Relaxed surfaces of Pt3Bi2S2 (I213)

Miller indices refer to the conventional cell with roughly a = 8.4 Å. A slab's termination, or an adsorbate's site, needn't be the most stable one. Unless it was free, the lattice is the bulk crystal's, which may come from another functional.

A (110) slab (8 Bi, 12 Pt and 8 S atoms), relaxed in RPBE with the first 13 atoms held:
28
Lattice="7.4925 0 0 -2.4975 7.064 0 0 0 25.4177" pbc="T T F"
Bi -0.048 5.23 10.422
Bi 4.947 1.902 10.541
S 3.643 5.589 10.541
S 1.146 1.621 10.792
Pt 2.299 3.673 10.784
Pt 5.194 4.696 12.07
S 1.146 6.919 13.348
Pt 5.194 1.625 13.356
S -0.94 3.532 13.599
Bi 2.642 3.532 13.599
Bi 4.947 6.996 13.718
Pt 2.299 1.024 14.885
Pt 2.299 5.9 15.129
S 6.139 3.347 7.228
S 1.461 6.982 7.406
Bi -2.168 7.027 7.523
Pt 0.272 5.03 7.553
Bi 2.497 3.406 7.796
Pt 4.846 4.622 8.774
Pt -0.264 2.274 9.02
Pt 2.637 0.765 9.16
Pt 5.254 4.263 15.404
Pt 7.201 0.148 16.727
Bi 4.793 1.492 16.661
Bi 0.163 4.923 16.7
S 1.147 1.961 16.756
S 3.685 5.132 16.925
Pt 2.46 0.313 17.715

A (110) slab (8 Bi, 12 Pt and 8 S atoms), relaxed in RPBE with the first 19 atoms held:
28
Lattice="7.4925 0 0 -2.4975 7.064 0 0 0 25.4177" pbc="T T F"
S 6.139 3.347 5.978
S 1.461 6.982 6.156
Pt 0.272 5.03 6.303
Bi -2.168 7.027 6.273
Bi 2.497 3.406 6.546
Pt 4.846 4.622 7.524
Pt -0.264 2.274 7.77
Pt 2.637 0.765 7.91
Bi -0.048 5.23 9.172
Bi 4.947 1.902 9.291
S 3.643 5.589 9.291
S 1.146 1.621 9.542
Pt 2.299 3.673 9.534
Pt 5.194 4.696 10.82
Pt 5.194 1.625 12.106
S 1.146 6.919 12.098
S -0.94 3.532 12.349
Bi 2.642 3.532 12.349
Bi 4.947 6.996 12.468
Pt 2.292 1.108 13.546
Pt 2.235 5.842 13.901
Pt 5.227 4.262 14.137
Pt 7.167 0.127 15.438
Bi 4.774 1.495 15.37
S 1.097 1.963 15.43
Bi 0.115 4.885 15.462
S 3.655 5.111 15.675
Pt 2.428 0.318 16.358

A (110) slab with H added as an adsorbate (8 Bi, 1 H, 12 Pt and 8 S atoms), relaxed in RPBE with the first 19 atoms held:
29
Lattice="7.4925 0 0 -2.4975 7.064 0 0 0 25.4177" pbc="T T F"
S 6.139 3.347 5.978
S 1.461 6.982 6.156
Pt 0.272 5.03 6.303
Bi -2.168 7.027 6.273
Bi 2.497 3.406 6.546
Pt 4.846 4.622 7.524
Pt -0.264 2.274 7.77
Pt 2.637 0.765 7.91
Bi -0.048 5.23 9.172
Bi 4.947 1.902 9.291
S 3.643 5.589 9.291
S 1.146 1.621 9.542
Pt 2.299 3.673 9.534
Pt 5.194 4.696 10.82
Pt 5.194 1.625 12.106
S 1.146 6.919 12.098
S -0.94 3.532 12.349
Bi 2.642 3.532 12.349
Bi 4.947 6.996 12.468
Pt 2.302 1.083 13.557
Pt 2.267 5.857 13.872
Pt 5.249 4.322 14.149
Bi 4.866 1.549 15.326
S 1.086 2.025 15.37
Pt 7.239 0.123 15.452
Bi 0.088 5.14 15.463
S 3.651 5.138 15.678
Pt 2.559 0.553 16.556
H 0.996 6.802 17.573

A (110) slab with H added as an adsorbate (8 Bi, 1 H, 12 Pt and 8 S atoms), relaxed in RPBE with the first 17 atoms held:
29
Lattice="7.4925 0 0 -2.4975 7.064 0 0 0 25.4177" pbc="T T F"
Pt 2.46 0.313 6.453
S 3.685 5.132 7.243
Pt 7.201 0.148 7.44
S 1.147 1.961 7.412
Bi 4.793 1.492 7.507
Bi 0.163 4.923 7.467
Pt 5.254 4.263 8.764
Pt 2.299 5.9 9.039
Pt 2.299 1.024 9.283
Bi 4.947 6.996 10.45
S -0.94 3.532 10.568
Bi 2.642 3.532 10.568
Pt 5.194 1.625 10.812
S 1.146 6.919 10.82
Pt 5.194 4.696 12.098
S 1.146 1.621 13.375
Pt 2.299 3.673 13.383
S 3.59 5.637 13.54
Bi 4.904 1.786 13.587
Bi -0.032 5.215 13.694
Pt 2.617 0.712 14.975
Pt -0.32 2.291 15.086
Pt 4.639 4.602 15.338
H 2.608 6.557 16.129
Bi 2.362 3.307 16.426
Pt 0.126 5.006 16.633
Bi -2.109 6.944 16.643
S 6.003 3.34 16.843
S 1.455 6.932 16.768

A (110) slab with CO added as an adsorbate (8 Bi, 1 C, 1 O, 12 Pt and 8 S atoms), relaxed in RPBE with the first 19 atoms held:
30
Lattice="7.4925 0 0 -2.4975 7.064 0 0 0 25.4177" pbc="T T F"
S 6.139 3.347 5.978
S 1.461 6.982 6.156
Pt 0.272 5.03 6.303
Bi -2.168 7.027 6.273
Bi 2.497 3.406 6.546
Pt 4.846 4.622 7.524
Pt -0.264 2.274 7.77
Pt 2.637 0.765 7.91
Bi -0.048 5.23 9.172
Bi 4.947 1.902 9.291
S 3.643 5.589 9.291
S 1.146 1.621 9.542
Pt 2.299 3.673 9.534
Pt 5.194 4.696 10.82
Pt 5.194 1.625 12.106
S 1.146 6.919 12.098
S -0.94 3.532 12.349
Bi 2.642 3.532 12.349
Bi 4.947 6.996 12.468
Pt 2.348 1.009 13.655
Pt 2.28 5.861 13.854
Pt 5.218 4.332 14.128
Bi 4.939 1.706 15.238
S 1.18 2.099 15.448
Bi -0.093 5.562 15.366
Pt 7.289 0.205 15.456
S 3.659 5.229 15.671
Pt 2.605 0.973 16.92
C 3.57 0.255 18.345
O 1.628 6.928 19.285

A (110) slab (8 Bi, 12 Pt and 8 S atoms), relaxed in RPBE with the first 19 atoms held:
28
Lattice="7.4925 0 0 -2.4975 7.064 0 0 0 25.4177" pbc="T T F"
S 6.139 3.347 5.978
S 1.461 6.982 6.156
Pt 0.272 5.03 6.303
Bi -2.168 7.027 6.273
Bi 2.497 3.406 6.546
Pt 4.846 4.622 7.524
Pt -0.264 2.274 7.77
Pt 2.637 0.765 7.91
Bi -0.048 5.23 9.172
Bi 4.947 1.902 9.291
S 3.643 5.589 9.291
S 1.146 1.621 9.542
Pt 2.299 3.673 9.534
Pt 5.194 4.696 10.82
Pt 5.194 1.625 12.106
S 1.146 6.919 12.098
S -0.94 3.532 12.349
Bi 2.642 3.532 12.349
Bi 4.947 6.996 12.468
Pt 2.315 1.033 13.606
Pt 2.281 5.869 13.85
Pt 5.251 4.324 14.168
Bi 4.993 1.67 15.294
Pt 7.327 0.126 15.461
S 1.22 1.97 15.489
Bi -0.023 5.548 15.473
S 3.641 5.18 15.669
Pt 2.759 0.906 16.747
